Relaxed surfaces of YPtSbO6 (P-31c)

Miller indices refer to the conventional cell with roughly a = 5.3 Å, c = 9.1 Å. A slab's termination, or an adsorbate's site, needn't be the most stable one. Unless it was free, the lattice is the bulk crystal's, which may come from another functional.

A (10-12) slab with NH3 added as an adsorbate (3 H, 1 N, 72 O, 12 Pt, 12 Sb and 12 Y atoms), relaxed in r2SCAN with the first 36 atoms held:
112
Lattice="10.4602 0 0 0 13.2642 0 0 0 24.3562" pbc="T T F"
O 4.234 3.28 6.374
O 9.464 3.282 6.373
O 1.674 10.029 6.421
O 6.905 10.031 6.421
O 3.408 6.038 6.733
O 8.637 6.039 6.734
O 0.847 12.692 6.786
O 6.077 12.693 6.786
Sb 2.751 4.308 7.131
Sb 7.981 4.308 7.131
Pt 0.091 10.962 7.134
Pt 5.32 10.963 7.135
O 1.709 2.559 7.216
O 6.94 2.558 7.217
O 4.352 9.115 7.32
O 9.582 9.115 7.319
O 0.942 4.964 7.63
O 6.171 4.964 7.631
Y 2.5 0.394 7.67
Y 7.731 0.394 7.67
Y 5.104 7.037 7.701
Y 10.333 7.036 7.701
O 3.542 11.648 7.867
O 8.773 11.649 7.868
Pt 0.035 3.208 8.085
Pt 5.265 3.207 8.086
Sb 2.676 9.835 8.064
Sb 7.907 9.836 8.064
O 4.485 1.412 8.541
O 9.715 1.413 8.541
O 1.851 8.032 8.497
O 7.082 8.032 8.497
O 0.957 10.675 8.839
O 6.187 10.675 8.839
O 3.582 4.038 8.885
O 8.812 4.038 8.885
O 1.689 0.309 9.729
O 6.919 0.299 9.733
O 4.292 6.917 9.728
O 9.516 6.906 9.723
O 3.373 9.628 9.947
O 8.591 9.625 9.947
O 0.826 2.974 9.961
O 6.063 2.975 9.96
Pt 2.592 7.812 10.339
Pt 7.821 7.804 10.34
Sb 0.012 1.196 10.351
Sb 5.25 1.2 10.352
O 1.64 6.049 10.628
O 6.869 6.044 10.63
O 4.342 12.713 10.698
O 9.573 12.704 10.705
Y 2.615 3.981 10.926
Y 7.851 3.978 10.931
Y 5.242 10.62 10.929
Y 10.417 10.596 10.986
O 3.608 1.923 11.226
O 8.832 1.908 11.237
O 0.896 8.514 11.151
O 6.132 8.521 11.159
Pt 7.875 0.146 11.518
Pt 2.649 0.169 11.501
Sb 5.228 6.766 11.499
Sb 10.451 6.761 11.495
O 4.398 4.998 11.9
O 9.642 4.984 11.897
O 1.857 11.621 11.897
O 7.078 11.601 11.925
O 0.957 1.065 12.119
O 6.184 1.054 12.127
O 8.779 7.647 12.113
O 3.56 7.682 12.113
O 1.648 3.929 12.975
O 6.874 3.94 12.975
O 9.463 10.482 13.034
O 4.288 10.582 13.04
O 0.746 6.556 13.317
O 5.955 6.573 13.327
O 3.398 13.211 13.347
O 8.616 13.186 13.359
Pt 5.189 4.769 13.776
Pt 10.427 4.762 13.777
Sb 2.561 11.421 13.762
Sb 7.821 11.363 13.802
O 1.701 9.617 13.947
Y 0.114 0.953 14.13
Y 2.732 7.584 14.14
O 6.883 9.586 14.061
Y 5.384 0.922 14.151
O 4.291 3.003 14.235
O 9.512 3.013 14.23
Y 8.003 7.603 14.192
O 3.513 5.418 14.641
O 6.133 12.103 14.554
O 0.915 12.166 14.554
Sb 2.48 3.661 14.728
Sb 7.703 3.674 14.728
O 8.754 5.413 14.651
Pt 5.118 10.285 14.762
Pt 10.422 10.324 14.796
O 1.809 1.935 15.129
O 7.059 1.939 15.132
O 9.593 8.571 15.063
O 4.305 8.582 15.15
O 0.998 4.689 15.492
O 6.219 4.692 15.492
O 3.502 11.219 15.457
O 8.814 11.264 15.475
H 1.923 10.378 16.436
N 0.918 10.204 16.598
H 0.765 9.28 16.996
H 0.544 10.902 17.233

A (10-12) slab with NH3 added as an adsorbate (3 H, 1 N, 72 O, 12 Pt, 12 Sb and 12 Y atoms), relaxed in r2SCAN with the first 36 atoms held:
112
Lattice="10.4602 0 0 0 13.2642 0 0 0 24.3562" pbc="T T F"
O 4.234 3.28 6.374
O 9.464 3.282 6.373
O 1.674 10.029 6.421
O 6.905 10.031 6.421
O 3.408 6.038 6.733
O 8.637 6.039 6.734
O 0.847 12.692 6.786
O 6.077 12.693 6.786
Sb 2.751 4.308 7.131
Sb 7.981 4.308 7.131
Pt 0.091 10.962 7.134
Pt 5.32 10.963 7.135
O 1.709 2.559 7.216
O 6.94 2.558 7.217
O 4.352 9.115 7.32
O 9.582 9.115 7.319
O 0.942 4.964 7.63
O 6.171 4.964 7.631
Y 2.5 0.394 7.67
Y 7.731 0.394 7.67
Y 5.104 7.037 7.701
Y 10.333 7.036 7.701
O 3.542 11.648 7.867
O 8.773 11.649 7.868
Pt 0.035 3.208 8.085
Pt 5.265 3.207 8.086
Sb 2.676 9.835 8.064
Sb 7.907 9.836 8.064
O 4.485 1.412 8.541
O 9.715 1.413 8.541
O 1.851 8.032 8.497
O 7.082 8.032 8.497
O 0.957 10.675 8.839
O 6.187 10.675 8.839
O 3.582 4.038 8.885
O 8.812 4.038 8.885
O 1.69 0.311 9.732
O 6.918 0.3 9.733
O 4.29 6.915 9.727
O 9.515 6.907 9.724
O 3.374 9.626 9.946
O 8.591 9.625 9.947
O 0.825 2.975 9.962
O 6.062 2.975 9.961
Pt 2.591 7.81 10.339
Pt 7.82 7.805 10.341
Sb 0.012 1.196 10.352
Sb 5.249 1.2 10.352
O 1.638 6.048 10.629
O 6.868 6.044 10.629
O 4.341 12.711 10.699
O 9.571 12.705 10.707
Y 2.613 3.98 10.926
Y 7.85 3.977 10.93
Y 5.238 10.617 10.93
Y 10.418 10.596 10.987
O 3.606 1.92 11.228
O 8.832 1.909 11.238
O 0.896 8.514 11.153
O 6.13 8.52 11.159
Pt 7.873 0.148 11.517
Pt 2.648 0.165 11.506
Sb 5.226 6.764 11.498
Sb 10.45 6.761 11.496
O 4.396 4.996 11.9
O 9.637 4.986 11.9
O 1.858 11.616 11.899
O 7.073 11.604 11.922
O 0.954 1.06 12.123
O 6.181 1.054 12.127
O 3.558 7.678 12.114
O 8.779 7.651 12.114
O 1.642 3.929 12.975
O 6.872 3.937 12.975
O 9.461 10.486 13.035
O 4.275 10.563 13.039
O 0.741 6.559 13.32
O 5.957 6.567 13.324
O 3.392 13.205 13.354
O 8.608 13.189 13.362
Pt 5.187 4.766 13.776
Pt 10.422 4.764 13.778
Sb 2.553 11.412 13.769
Sb 7.812 11.367 13.798
O 1.684 9.609 13.961
O 6.882 9.587 14.048
Y 5.379 0.92 14.15
Y 0.109 0.951 14.131
Y 2.73 7.586 14.14
O 4.286 3.002 14.235
O 9.51 3.012 14.23
Y 7.994 7.602 14.188
O 6.119 12.101 14.549
O 0.902 12.16 14.549
O 3.509 5.416 14.639
Sb 2.475 3.66 14.727
Sb 7.701 3.672 14.729
O 8.749 5.414 14.652
Pt 5.116 10.275 14.758
Pt 10.404 10.322 14.803
O 1.807 1.934 15.133
O 7.056 1.938 15.135
O 4.322 8.564 15.147
O 9.576 8.571 15.09
O 0.995 4.688 15.493
O 6.216 4.69 15.492
O 3.495 11.195 15.459
O 8.796 11.264 15.476
H 1.847 10.326 16.532
N 0.833 10.179 16.631
H 0.621 9.254 16.998
H 0.447 10.879 17.256

A (10-12) slab (72 O, 12 Pt, 12 Sb and 12 Y atoms), relaxed in r2SCAN with the first 36 atoms held:
108
Lattice="10.4602 0 0 0 13.2642 0 0 0 24.3562" pbc="T T F"
O 4.234 3.28 6.374
O 9.464 3.282 6.373
O 1.674 10.029 6.421
O 6.905 10.031 6.421
O 3.408 6.038 6.733
O 8.637 6.039 6.734
O 0.847 12.692 6.786
O 6.077 12.693 6.786
Sb 2.751 4.308 7.131
Sb 7.981 4.308 7.131
Pt 0.091 10.962 7.134
Pt 5.32 10.963 7.135
O 1.709 2.559 7.216
O 6.94 2.558 7.217
O 4.352 9.115 7.32
O 9.582 9.115 7.319
O 0.942 4.964 7.63
O 6.171 4.964 7.631
Y 2.5 0.394 7.67
Y 7.731 0.394 7.67
Y 5.104 7.037 7.701
Y 10.333 7.036 7.701
O 3.542 11.648 7.867
O 8.773 11.649 7.868
Pt 0.035 3.208 8.085
Pt 5.265 3.207 8.086
Sb 2.676 9.835 8.064
Sb 7.907 9.836 8.064
O 4.485 1.412 8.541
O 9.715 1.413 8.541
O 1.851 8.032 8.497
O 7.082 8.032 8.497
O 0.957 10.675 8.839
O 6.187 10.675 8.839
O 3.582 4.038 8.885
O 8.812 4.038 8.885
O 1.682 0.303 9.731
O 6.912 0.303 9.731
O 4.279 6.918 9.727
O 9.51 6.918 9.727
O 3.365 9.63 9.948
O 8.595 9.63 9.948
O 0.825 2.975 9.962
O 6.056 2.975 9.962
Pt 2.584 7.811 10.345
Pt 7.814 7.811 10.345
Sb 0.01 1.2 10.356
Sb 5.24 1.2 10.356
O 1.629 6.052 10.628
O 6.859 6.052 10.627
O 4.335 12.709 10.7
O 9.565 12.709 10.7
Y 2.611 3.984 10.928
Y 7.842 3.984 10.928
Y 5.227 10.615 10.929
Y 10.456 10.616 10.929
O 3.594 1.915 11.229
O 8.824 1.915 11.229
O 0.888 8.522 11.157
O 6.118 8.522 11.156
Pt 2.639 0.156 11.512
Pt 7.869 0.155 11.512
Sb 5.213 6.767 11.5
Sb 10.442 6.767 11.501
O 4.397 4.992 11.894
O 9.628 4.992 11.894
O 1.858 11.602 11.91
O 7.089 11.601 11.909
O 6.173 1.048 12.13
O 0.943 1.05 12.13
O 3.541 7.665 12.126
O 8.77 7.663 12.126
O 1.642 3.928 12.971
O 6.871 3.929 12.971
O 4.267 10.557 13.02
O 9.494 10.552 13.02
O 0.738 6.555 13.316
O 5.966 6.555 13.316
O 3.372 13.201 13.359
O 8.602 13.198 13.359
Pt 5.188 4.759 13.771
Pt 10.419 4.759 13.771
Sb 2.548 11.398 13.794
Sb 7.776 11.395 13.794
O 1.682 9.585 13.994
O 6.909 9.583 13.99
Y 0.118 0.931 14.156
Y 5.35 0.931 14.156
O 4.281 3.003 14.227
O 9.511 3.003 14.226
Y 2.724 7.574 14.187
Y 7.953 7.574 14.188
O 0.873 12.118 14.538
O 6.101 12.117 14.537
O 3.512 5.409 14.64
O 8.743 5.409 14.639
Sb 2.472 3.659 14.726
Sb 7.702 3.66 14.725
Pt 5.132 10.269 14.724
Pt 10.364 10.271 14.722
O 1.815 1.929 15.123
O 7.046 1.929 15.122
O 4.375 8.54 15.076
O 9.604 8.542 15.069
O 3.548 11.204 15.437
O 8.78 11.202 15.435
O 0.989 4.685 15.484
O 6.219 4.685 15.483
